Relaxed crystal structures

Li3As (P63/mmc), relaxed in PBEsol:
{"group": "P6_3/mmc", "cell": {"a": 4.329, "c": 7.728}, "sites": [["Li", "2b", 0, 0, 0.25], ["Li", "4f", "1/3", "2/3", 0.5846], ["As", "2c", "1/3", "2/3", 0.25]]}
